Relaxed structures from a DFT study of an O vacancy near the interface of amorphous Al2O3 on amorphous InGaZn4O7

They can include metastable forms and reference structures, such as a clean host or a free molecule. Learned potentials proposed many of the starting structures, and made any amorphous part.

A periodic cell (Al52Ga11In11O154Zn44, charge +2), relaxed in r2SCAN:
272
Lattice="11 0 0 0 11 0 0 0 25.5228" pbc="T T T"
O 2.249 0.372 0.011
Zn 0.534 1.254 0.211
O 8.635 7.785 0.183
Al 10.707 4.58 0.36
Ga 6.692 0.515 0.538
In 7.615 5.843 0.546
Zn 10.646 7.891 0.527
Zn 5.157 8.755 0.469
O 7.054 9.748 0.626
Zn 3.152 3.919 0.785
O 3.28 8.813 0.762
O 6.011 7.174 1.345
Zn 8.632 2.331 1.439
O 3.021 5.665 1.359
O 3.97 2.146 1.617
O 10.403 1.554 1.822
O 7.623 3.944 2.001
O 10.843 4.498 2.14
In 7.799 8.392 2.138
O 6.873 1.337 2.18
O 0.784 7.708 2.183
Zn 4.504 6.531 2.393
O 8.589 6.479 2.44
Zn 1.325 5.865 2.45
Zn 2.387 8.891 2.556
In 5.766 3.104 2.68
Zn 10.758 10.897 2.834
O 1.699 10.705 2.911
Ga 3.019 1.007 3.01
O 9.53 9.376 3.005
Zn 0.302 2.815 3.155
O 4.829 4.868 3.353
In 8.898 4.825 3.622
O 3.792 7.893 3.612
O 4.414 0.034 3.652
O 2.164 2.522 3.674
Zn 10.543 7.777 3.689
O 6.948 9.448 3.684
Zn 6.345 0.357 3.786
O 1.891 5.52 4.377
Zn 5.252 8.865 4.498
O 5.257 2.473 4.603
Ga 8.69 10.028 4.639
O 10.174 3.399 4.692
O 10.309 0.203 4.805
In 3.315 3.9 4.788
Zn 5.709 5.771 4.899
O 9.861 6.333 4.991
O 0.927 8.413 4.97
Zn 2.589 7.32 5.086
O 7.503 4.953 5.239
O 7.647 0.435 5.297
Zn 1.005 10.357 5.368
Zn 4.392 0.682 5.59
O 6.389 7.389 5.622
In 0.338 4.899 5.719
Zn 9.463 1.63 5.905
Ga 8.166 6.904 5.949
O 8.967 8.687 5.855
O 2.533 0.358 6.084
O 4.615 4.728 6.147
O 5.031 9.832 6.157
In 6.442 3.271 6.265
O 1.837 3.636 6.601
O 3.324 7.764 6.812
In 10.766 8.033 6.762
Zn 6.654 10.829 6.91
Zn 1.576 1.678 7.025
O 5.471 1.464 7.107
O 8.217 2.465 7.14
Zn 5.423 8.224 7.292
Zn 2.985 9.684 7.305
O 0.602 6.2 7.407
O 0.863 9.644 7.415
O 10.753 1.542 7.562
O 8.799 6.93 7.754
Zn 4.699 5.155 8.034
Zn 2.411 6.841 8.204
O 6.25 4.045 8.263
O 6.751 9.579 8.38
Zn 9.724 2.893 8.533
Ga 1.986 3.878 8.49
Zn 4.262 1.214 8.594
O 5.622 6.784 8.558
Zn 0.095 10.923 8.645
Zn 7.01 2.333 8.805
O 2.586 2.16 8.854
Zn 7.305 5.638 8.906
Zn 10.249 5.738 8.945
O 3.888 10.325 8.916
O 3.109 5.16 9.131
In 8.344 8.541 9.238
O 8.8 4.479 9.334
O 0.405 4.034 9.378
O 9.565 10.172 9.65
O 2.342 7.774 9.822
O 5.718 1.378 9.963
O 8.585 2.047 10.063
Zn 5.696 10.236 10.067
O 10.428 7.179 10.226
O 1.19 0.013 10.259
O 7.534 7.063 10.448
Zn 5.527 7.292 10.418
In 2.856 9.631 10.673
Ga 8.587 0.373 10.799
In 2.175 1.729 10.972
Ga 1.075 7.286 11.028
Ga 8.435 3.683 11.101
Zn 3.467 5.122 11.224
O 7.259 10.239 11.249
O 6.614 3.915 11.339
Zn 0.421 4.408 11.349
O 4.768 8.856 11.253
Ga 5.427 2.484 11.392
Zn 10.818 10.023 11.41
O 3.724 3.201 11.505
Zn 8.997 6.94 11.746
O 3.5 0.33 11.807
O 9.62 4.947 11.821
O 4.94 6.142 11.946
O 1.699 5.788 12.017
O 1.2 8.828 12.027
O 0.731 2.676 12.142
O 9.765 0.422 12.193
O 9.402 8.639 12.643
Zn 6.473 5.309 12.764
O 8.459 2.648 12.869
Zn 4.733 7.843 12.983
Zn 7.749 9.572 13.009
O 5.655 1.616 13.119
Ga 10.191 1.993 13.121
Al 4.131 0.529 13.412
O 8.006 6.213 13.613
Zn 0.018 8.575 13.667
Zn 9.671 5.264 13.775
O 3.002 7.528 13.856
Zn 4.318 3.268 14.032
Al 1.991 6.074 13.985
Ga 7.12 2.426 14.101
Zn 1.584 2.682 14.123
O 6.332 8.283 14.129
O 2.733 4.438 14.197
O 0.205 6.657 14.199
O 3.213 1.667 14.294
O 6.189 4.071 14.328
O 4.228 9.974 14.324
O 0.224 1.232 14.388
O 10.521 3.708 14.375
O 7.206 10.598 14.598
O 1.232 9.598 14.827
Al 2.857 8.91 14.923
Al 7.588 7.292 14.969
Al 5.779 9.728 15.252
Al 0.363 10.98 15.525
O 7.781 1.87 15.757
O 9.059 7.813 15.838
Al 8.12 0.163 15.963
O 4.378 5.719 15.99
O 1.814 6.013 15.953
Al 0.166 6.703 16.026
O 9.711 10.416 15.957
O 4.583 3.254 16.148
Al 10.743 3.761 16.093
Al 2.958 4.46 16.095
Al 5.892 4.752 16.05
O 1.489 3.256 16.23
O 6.92 6.331 16.289
O 5.321 0.141 16.55
O 10.08 5.404 16.572
O 3.194 8.408 16.578
O 6.329 8.868 16.722
O 0.915 0.492 17.037
O 7.358 4.115 17.008
Al 9.738 8.956 16.963
Al 4.82 1.77 17.072
O 0.33 8.171 17.066
O 9.845 2.832 17.222
Al 3.522 6.516 17.379
Al 1.606 1.97 17.468
Al 7.954 2.501 17.52
Al 8.479 5.396 17.472
O 7.727 10.985 17.719
Al 6.432 7.455 17.829
Al 1.918 8.648 17.802
O 3.27 1.523 17.924
O 3.06 4.754 17.877
Al 6.062 10.224 17.976
O 6.137 2.303 18.21
O 5.04 6.532 18.446
O 7.795 6.606 18.629
O 2.435 7.208 18.622
O 9.445 9.357 18.679
O 2.174 10.017 18.847
O 1.077 2.912 18.876
O 8.787 1.869 19.088
Al 10.181 3.047 19.07
O 9.139 4.539 19.062
O 5.998 8.803 19.125
Al 8.926 0.1 19.229
Al 3.284 0.326 19.234
O 5.042 0.091 19.321
Al 2.444 4.136 19.353
Al 5.672 3.1 19.684
O 3.881 3.155 20.042
Al 9.961 8.377 20.049
O 1.168 5.25 20.06
Al 8.188 5.577 20.122
Al 5.164 5.968 20.106
O 6.421 4.689 20.167
O 0.69 8.363 20.165
O 10.656 0.216 20.276
Al 2.034 6.947 20.324
Al 1.147 10.104 20.416
O 7.724 10.843 20.549
O 9.384 6.829 20.606
Al 5.024 8.677 20.603
O 3.55 5.688 20.67
O 2.419 0.414 20.799
Al 6.069 0.366 20.82
O 10.561 3.009 20.938
O 3.287 8.395 20.991
O 5.817 2.079 21.124
O 5.785 7.168 21.307
Al 0.636 4.314 21.41
O 9.374 9.102 21.575
Al 10.765 1.404 21.667
O 5.29 10.024 21.684
Al 4.15 2.692 21.809
O 2.273 3.725 22.081
O 8.125 5.442 22.117
O 1.801 6.684 22.143
Al 8.992 7.367 22.248
Al 8.406 10.485 22.191
O 0.932 10.037 22.377
O 9.275 1.083 22.536
Al 3.288 5.387 22.491
Al 2.345 0.324 22.592
O 4.818 4.213 22.561
Al 2.855 8.171 22.724
O 3.924 1.215 22.82
Al 6.525 4.587 22.852
O 10.811 4.833 22.905
O 6.856 0.318 23.023
O 1.078 1.627 22.978
O 7.603 7.859 23.142
O 7.717 3.309 23.202
Al 5.89 7.316 23.21
Al 9.109 4.485 23.308
O 4.109 6.931 23.331
O 10.409 7.528 23.314
Al 5.09 10.599 23.399
Al 10.655 9.328 23.484
O 3.248 9.889 23.51
Al 7.937 1.619 23.556
Al 0.793 6.396 23.692
Al 1.746 3.297 23.818
O 8.983 9.943 23.871
O 2.259 5.148 24.053
O 5.759 8.936 24.139
O 6.403 5.769 24.178
O 1.877 7.919 24.245
Al 7.745 8.914 24.604
O 3.212 2.869 24.756
O 5.102 0.433 25.116
O 9.101 4.626 25.089
Al 2.157 9.572 25.083
O 0.562 3.177 25.197
Zn 3.02 6.667 25.228
O 0.325 9.644 25.162
O 8.004 1.54 25.292
O 0.319 6.135 25.434
Al 3.684 1.376 25.488

A periodic cell (Al52Ga11In11O154Zn44, charge +2), relaxed in r2SCAN:
272
Lattice="11 0 0 0 11 0 0 0 25.5228" pbc="T T T"
Al 3.67 1.431 0.047
Zn 3.207 4.497 0.099
Zn 0.532 1.333 0.246
O 8.58 7.786 0.166
Al 10.734 4.59 0.347
Zn 5.073 8.679 0.42
Ga 6.644 0.518 0.548
In 7.604 5.833 0.545
Zn 2.202 7.14 0.469
Zn 10.526 7.939 0.471
O 7.012 9.751 0.621
O 3.2 8.937 0.806
O 5.999 7.178 1.359
Zn 8.597 2.326 1.451
O 2.992 5.703 1.459
O 4.026 1.99 1.7
O 10.388 1.575 1.834
O 7.59 3.977 1.977
O 10.853 4.48 2.128
O 0.883 7.644 2.105
In 7.754 8.404 2.13
O 6.883 1.341 2.19
Zn 4.525 6.512 2.428
O 8.638 6.509 2.436
In 5.703 3.101 2.623
Zn 1.32 5.735 2.623
Zn 2.411 8.972 2.693
Zn 10.738 10.902 2.821
O 1.683 10.746 2.936
Ga 3.056 1.002 3.045
O 9.546 9.348 2.955
Zn 0.321 2.788 3.177
O 4.828 4.859 3.394
In 8.892 4.828 3.612
Zn 10.546 7.746 3.609
O 3.801 7.896 3.63
O 6.958 9.49 3.68
O 4.401 10.977 3.75
Zn 6.329 0.435 3.841
O 2.164 2.486 3.756
O 1.906 5.496 4.468
Zn 5.264 8.895 4.51
O 5.353 2.433 4.576
Ga 8.676 10.006 4.614
O 10.162 3.389 4.679
O 10.294 0.176 4.788
In 3.326 3.866 4.814
Zn 5.703 5.758 4.925
O 0.941 8.407 4.888
O 9.908 6.316 4.977
Zn 2.603 7.312 5.109
O 7.666 0.414 5.336
O 7.53 4.984 5.255
Zn 0.991 10.35 5.366
O 6.375 7.388 5.61
Zn 4.376 0.63 5.654
In 0.317 4.847 5.761
O 8.963 8.647 5.806
Zn 9.444 1.581 5.918
Ga 8.153 6.876 5.934
O 2.516 0.316 6.128
O 4.632 4.678 6.165
O 5.048 9.801 6.203
In 6.458 3.249 6.26
O 1.835 3.608 6.628
In 10.764 7.984 6.686
O 3.311 7.747 6.832
Zn 6.666 10.808 6.937
O 5.47 1.451 7.112
Zn 1.576 1.656 7.053
O 8.229 2.466 7.144
Zn 5.427 8.204 7.308
Zn 2.957 9.653 7.344
O 0.597 6.181 7.414
O 0.83 9.596 7.387
O 10.746 1.508 7.564
O 8.797 6.912 7.735
Zn 4.707 5.124 8.055
Zn 2.398 6.817 8.218
O 6.267 4.033 8.261
O 6.774 9.563 8.405
Zn 9.737 2.876 8.541
Ga 1.996 3.86 8.51
Zn 4.271 1.197 8.61
O 5.625 6.762 8.559
Zn 0.093 10.879 8.637
Zn 7.022 2.328 8.813
O 2.594 2.143 8.867
Zn 7.317 5.628 8.9
O 3.893 10.309 8.926
Zn 10.255 5.731 8.953
O 3.114 5.149 9.142
In 8.38 8.515 9.227
O 8.811 4.471 9.334
O 0.409 4.018 9.386
O 9.566 10.162 9.663
O 2.335 7.772 9.822
O 5.727 1.373 9.964
O 8.597 2.041 10.065
Zn 5.714 10.221 10.077
O 10.423 7.182 10.223
O 1.198 10.995 10.246
O 7.544 7.056 10.444
Zn 5.54 7.28 10.419
In 2.867 9.619 10.687
Ga 8.594 0.371 10.809
In 2.175 1.714 10.977
Ga 1.071 7.286 11.032
Ga 8.445 3.68 11.102
Zn 3.471 5.115 11.241
O 6.623 3.912 11.334
O 4.779 8.844 11.253
O 7.253 10.267 11.279
Ga 5.435 2.482 11.392
Zn 0.428 4.402 11.357
Zn 10.826 10.021 11.411
O 3.729 3.193 11.504
O 3.503 0.322 11.813
O 9.629 4.946 11.82
Zn 8.996 6.941 11.755
O 4.949 6.136 11.949
O 1.701 5.789 12.015
O 1.206 8.825 12.033
O 0.742 2.671 12.146
O 9.783 0.424 12.194
O 9.414 8.642 12.645
Zn 6.485 5.305 12.762
O 8.468 2.645 12.864
Zn 4.749 7.837 12.986
Zn 7.761 9.575 13.014
O 5.661 1.619 13.119
Ga 10.201 1.993 13.127
Al 4.142 0.533 13.413
O 8.017 6.219 13.606
Zn 0.025 8.587 13.677
Zn 9.682 5.268 13.774
O 3.01 7.533 13.846
Zn 4.327 3.272 14.033
Al 1.998 6.08 13.984
Ga 7.13 2.424 14.098
Zn 1.596 2.681 14.128
O 6.349 8.292 14.119
O 2.739 4.44 14.19
O 0.212 6.664 14.192
O 3.225 1.668 14.298
O 6.203 4.072 14.324
O 4.242 9.976 14.318
O 0.234 1.234 14.394
O 10.527 3.708 14.372
O 7.22 10.612 14.594
O 1.247 9.609 14.836
Al 2.871 8.915 14.914
Al 7.602 7.299 14.963
Al 5.795 9.738 15.243
Al 0.376 10.99 15.54
O 7.804 1.877 15.75
O 9.077 7.813 15.833
O 1.821 6.022 15.944
Al 8.137 0.168 15.96
Al 5.902 4.761 16.043
O 4.385 5.725 15.972
Al 0.171 6.711 16.019
O 9.724 10.414 15.96
O 4.594 3.263 16.141
Al 10.754 3.766 16.09
Al 2.967 4.468 16.091
O 1.499 3.267 16.229
O 6.925 6.339 16.273
O 5.332 0.147 16.54
O 10.091 5.409 16.562
O 3.213 8.409 16.565
O 6.362 8.881 16.705
O 7.372 4.125 17.002
Al 9.745 8.957 16.968
O 0.906 0.524 17.052
Al 4.829 1.777 17.061
O 0.34 8.176 17.063
O 9.857 2.843 17.224
Al 3.536 6.524 17.366
Al 1.616 1.996 17.484
Al 7.967 2.509 17.511
Al 8.496 5.403 17.466
O 7.742 10.997 17.715
Al 6.447 7.467 17.811
Al 1.933 8.649 17.785
O 3.28 1.527 17.909
O 3.073 4.768 17.869
Al 6.076 10.236 17.964
O 6.156 2.303 18.187
O 5.059 6.536 18.417
O 7.813 6.622 18.608
O 2.454 7.22 18.613
O 9.45 9.362 18.684
O 2.183 10.019 18.824
O 1.094 2.945 18.889
O 8.79 1.885 19.088
Al 10.19 3.063 19.069
O 9.156 4.561 19.061
O 5.998 8.815 19.099
Al 8.936 0.114 19.225
Al 3.297 0.326 19.212
O 5.056 0.103 19.312
Al 2.486 4.183 19.374
Al 5.71 3.102 19.664
O 3.923 3.158 20.015
O 1.169 5.287 20.048
O 6.447 4.695 20.141
Al 8.189 5.6 20.108
Al 5.184 5.971 20.075
Al 9.971 8.399 20.064
O 0.7 8.375 20.166
O 10.656 0.224 20.253
Al 2.047 6.974 20.316
Al 1.156 10.117 20.395
O 7.738 10.83 20.548
O 3.561 5.669 20.623
O 9.368 6.861 20.607
Al 5.038 8.677 20.586
O 2.419 0.421 20.765
Al 6.081 0.368 20.814
O 10.555 3.018 20.936
O 3.301 8.4 20.983
O 5.862 2.088 21.107
O 5.841 7.171 21.242
Al 0.643 4.325 21.38
Al 10.761 1.404 21.649
O 9.428 9.122 21.62
O 5.307 10.021 21.678
Al 4.184 2.697 21.774
O 2.288 3.727 22.025
O 8.141 5.454 22.124
O 1.829 6.69 22.135
Al 8.399 10.488 22.199
Al 8.994 7.355 22.262
O 0.922 10.082 22.364
O 9.284 1.08 22.541
Al 3.324 5.407 22.468
Al 2.357 0.334 22.551
O 4.844 4.208 22.551
Al 2.931 8.137 22.746
O 3.941 1.215 22.753
O 1.092 1.639 22.933
Al 6.549 4.585 22.857
O 10.835 4.854 22.883
O 6.855 0.33 23.018
O 7.595 7.884 23.119
O 7.75 3.316 23.212
O 4.164 6.905 23.195
Al 5.894 7.311 23.17
Al 9.139 4.494 23.3
O 10.42 7.518 23.328
Al 10.629 9.339 23.428
Al 5.077 10.636 23.385
O 3.248 9.909 23.492
Al 7.945 1.62 23.566
Al 1.736 3.235 23.739
Al 0.846 6.406 23.659
O 8.96 9.948 23.885
O 2.258 5.108 24.015
O 5.735 8.931 24.133
O 6.418 5.768 24.18
O 1.918 7.931 24.248
Al 7.693 8.936 24.593
O 3.236 2.878 24.724
Al 2.134 9.666 25.024
O 5.068 0.471 25.094
O 0.541 3.195 25.127
O 9.138 4.684 25.078
O 0.306 9.626 25.132
O 7.972 1.542 25.302
O 0.372 6.167 25.434
O 2.211 0.442 25.484

A periodic cell (Al52Ga11In11O154Zn44, charge +1, net moment 1 μB), relaxed in r2SCAN:
272
Lattice="11 0 0 0 11 0 0 0 25.5228" pbc="T T T"
Al 3.737 1.518 0.008
Zn 0.577 1.361 0.249
Al 10.674 4.606 0.303
O 8.644 7.771 0.255
Zn 2.277 7.03 0.35
Zn 5.144 8.637 0.46
Ga 6.651 0.466 0.581
In 7.515 5.778 0.647
Zn 10.566 7.897 0.611
O 7.003 9.692 0.612
O 3.265 8.929 0.772
O 3.184 5.632 1.232
Zn 8.629 2.264 1.507
O 6.048 7.249 1.53
O 4.092 1.904 1.694
O 10.444 1.537 1.834
O 7.632 3.93 2.006
O 10.912 4.469 2.077
O 0.979 7.555 2.074
O 6.92 1.301 2.197
In 7.804 8.389 2.195
Zn 4.505 6.47 2.414
Zn 1.527 5.589 2.467
O 8.675 6.472 2.481
In 5.709 3.091 2.591
Zn 2.45 8.903 2.661
Zn 10.791 10.867 2.821
O 1.742 10.689 2.908
Ga 3.112 0.947 3.03
O 9.628 9.287 2.988
Zn 0.376 2.786 3.145
O 4.841 4.839 3.418
In 8.925 4.779 3.628
Zn 10.632 7.649 3.575
O 3.844 7.883 3.63
O 2.215 2.434 3.749
O 7.037 9.521 3.726
O 4.466 10.949 3.772
Zn 6.405 0.473 3.896
O 1.951 5.462 4.402
Zn 5.293 8.928 4.483
O 5.455 2.397 4.568
O 10.214 3.358 4.669
Ga 8.748 9.98 4.657
O 10.355 0.15 4.793
In 3.365 3.838 4.802
Zn 5.733 5.762 4.911
O 1.007 8.391 4.854
O 9.955 6.322 5.002
Zn 2.655 7.268 5.083
O 7.569 4.995 5.277
Zn 1.07 10.335 5.33
O 7.749 0.4 5.396
O 6.41 7.392 5.605
Zn 4.425 0.642 5.654
In 0.369 4.835 5.73
Zn 9.484 1.582 5.908
Ga 8.186 6.855 5.938
O 8.992 8.646 5.9
O 2.565 0.318 6.134
O 4.673 4.654 6.163
O 5.066 9.79 6.221
In 6.505 3.262 6.255
O 1.876 3.597 6.634
In 10.844 7.97 6.631
O 3.337 7.718 6.823
Zn 6.7 10.78 6.945
Zn 1.589 1.651 7.032
O 5.52 1.444 7.132
O 8.271 2.485 7.149
Zn 5.452 8.164 7.279
Zn 3.022 9.642 7.316
O 0.629 6.171 7.418
O 0.888 9.577 7.385
O 10.773 1.493 7.576
O 8.76 6.833 7.759
Zn 4.72 5.106 8.044
Zn 2.422 6.816 8.222
O 6.284 4.019 8.279
O 6.796 9.552 8.43
Zn 9.747 2.87 8.535
Ga 2.007 3.856 8.507
Zn 4.279 1.189 8.59
O 5.618 6.751 8.567
Zn 0.103 10.847 8.614
Zn 7.027 2.294 8.787
O 2.62 2.149 8.898
Zn 7.331 5.62 8.879
Zn 10.264 5.719 8.916
O 3.913 10.303 8.935
O 3.133 5.134 9.159
In 8.416 8.477 9.173
O 0.426 4.009 9.398
O 8.827 4.462 9.355
O 9.572 10.141 9.678
O 2.364 7.752 9.845
O 5.718 1.373 9.967
O 8.596 2.026 10.064
Zn 5.731 10.21 10.07
O 10.427 7.165 10.215
O 1.207 10.989 10.236
O 7.544 7.067 10.445
Zn 5.547 7.29 10.413
In 2.875 9.62 10.677
Ga 8.593 0.358 10.812
In 2.17 1.717 10.973
Ga 1.07 7.279 11.024
Ga 8.443 3.675 11.087
Zn 3.469 5.124 11.213
O 4.781 8.847 11.271
O 7.22 10.323 11.33
Ga 5.44 2.478 11.385
O 6.624 3.908 11.353
Zn 0.418 4.401 11.352
Zn 10.841 10.032 11.39
O 3.742 3.204 11.604
Zn 8.996 6.935 11.736
O 3.469 0.322 11.84
O 9.621 4.946 11.833
O 4.939 6.139 11.949
O 1.693 5.787 12.026
O 1.187 8.816 12.033
O 9.792 0.414 12.198
O 0.747 2.673 12.163
O 9.373 8.615 12.674
Zn 6.478 5.314 12.752
O 8.459 2.635 12.855
Zn 4.729 7.831 12.985
Zn 7.737 9.57 13.021
O 5.645 1.62 13.123
Ga 10.193 1.993 13.122
Al 4.135 0.529 13.427
O 7.992 6.2 13.635
Zn 0.003 8.575 13.661
Zn 9.664 5.266 13.774
Zn 4.28 3.296 13.933
O 2.991 7.526 13.857
Al 1.973 6.078 13.973
Ga 7.106 2.447 14.072
Zn 1.592 2.661 14.139
O 2.697 4.443 14.207
O 0.2 6.654 14.209
O 6.302 8.255 14.174
O 6.169 4.082 14.324
O 4.222 9.966 14.326
O 0.222 1.236 14.4
O 3.233 1.654 14.353
O 10.493 3.699 14.374
O 7.167 10.588 14.604
O 1.218 9.601 14.834
Al 2.845 8.914 14.909
Al 7.582 7.281 14.981
Al 5.762 9.703 15.275
Al 0.339 10.978 15.528
O 7.759 1.881 15.721
O 9.063 7.793 15.837
Al 8.098 0.177 15.938
O 9.679 10.411 15.927
Al 5.865 4.75 16.042
O 4.366 5.733 15.99
O 1.811 6.033 15.979
Al 0.146 6.705 16.031
O 4.527 3.275 16.108
Al 10.707 3.755 16.09
Al 2.948 4.456 16.091
O 1.458 3.262 16.233
O 6.932 6.333 16.329
O 5.261 0.101 16.558
O 10.053 5.403 16.566
O 3.187 8.423 16.569
O 6.388 8.908 16.755
Al 9.713 8.964 16.942
Al 4.723 1.744 16.951
O 7.319 4.111 17.024
O 0.844 0.492 17.058
O 0.308 8.19 17.061
O 9.809 2.815 17.212
Al 3.478 6.536 17.354
Al 1.549 1.974 17.471
Al 7.903 2.479 17.497
Al 8.429 5.419 17.452
O 7.712 0.073 17.703
Al 1.901 8.678 17.777
O 3.218 1.499 17.879
O 3.055 4.755 17.885
Al 6.416 7.507 17.86
Al 6.054 10.298 18.015
O 6.043 2.268 18.085
O 5.003 6.594 18.426
O 2.372 7.222 18.599
O 9.379 9.364 18.648
O 7.785 6.641 18.67
O 2.155 10.025 18.845
O 1.024 2.942 18.863
O 9.139 4.584 19.031
O 8.723 1.928 19.097
Al 10.137 3.066 19.066
O 5.955 8.872 19.134
Al 8.896 0.153 19.227
Al 3.256 0.354 19.249
O 5.027 0.219 19.408
Al 2.361 4.187 19.353
Al 5.467 3.016 19.518
O 3.741 3.04 20.013
Al 9.873 8.353 20.005
O 6.213 4.573 20.071
O 1.074 5.281 20.065
Al 8.241 5.62 20.12
Al 5.106 5.978 20.065
O 0.608 8.395 20.17
O 10.588 0.234 20.261
Al 1.967 6.992 20.299
Al 1.078 10.131 20.394
O 7.684 10.946 20.529
O 3.469 5.655 20.567
Al 5.037 8.662 20.639
O 9.403 6.804 20.733
O 2.324 0.43 20.778
Al 6.053 0.457 20.942
O 10.527 2.996 20.946
O 3.275 8.405 20.973
O 5.98 2.267 21.077
O 5.818 7.13 21.248
Al 0.515 4.361 21.429
O 9.147 9.101 21.444
Al 10.79 1.4 21.699
O 5.311 10.017 21.699
Al 3.86 2.795 21.804
O 7.914 5.087 21.83
Al 6.517 3.867 21.915
O 2.212 3.763 22.053
O 1.773 6.725 22.108
Al 8.376 10.53 22.145
Al 9.047 7.542 22.308
O 4.792 4.213 22.435
Al 3.241 5.452 22.398
O 0.84 10.144 22.403
Al 2.345 0.359 22.577
O 9.328 1.022 22.612
O 3.939 1.245 22.643
Al 2.905 8.162 22.736
O 10.637 4.981 22.847
O 6.845 0.369 22.948
O 1.128 1.681 22.965
O 4.109 6.896 23.146
O 7.648 3.202 23.194
Al 8.9 4.53 23.268
Al 5.873 7.054 23.279
O 7.666 7.376 23.336
O 10.477 7.681 23.304
Al 5.113 10.549 23.416
O 3.265 9.92 23.474
Al 7.981 1.571 23.636
Al 0.787 6.45 23.638
Al 10.684 9.431 23.616
O 8.884 9.797 23.789
Al 1.819 3.342 23.892
O 2.276 5.178 23.994
O 5.831 8.828 24.077
O 1.892 7.994 24.236
Al 7.694 8.771 24.632
O 3.385 3.014 24.719
O 5.927 5.74 24.65
O 5.104 0.467 25.044
O 9.042 4.705 25.043
O 0.505 3.217 25.099
Zn 4.122 4.895 25.072
Al 2.187 9.701 25.071
O 8.046 1.422 25.344
O 0.34 9.712 25.254
O 2.277 0.51 25.402
O 0.325 6.179 25.377
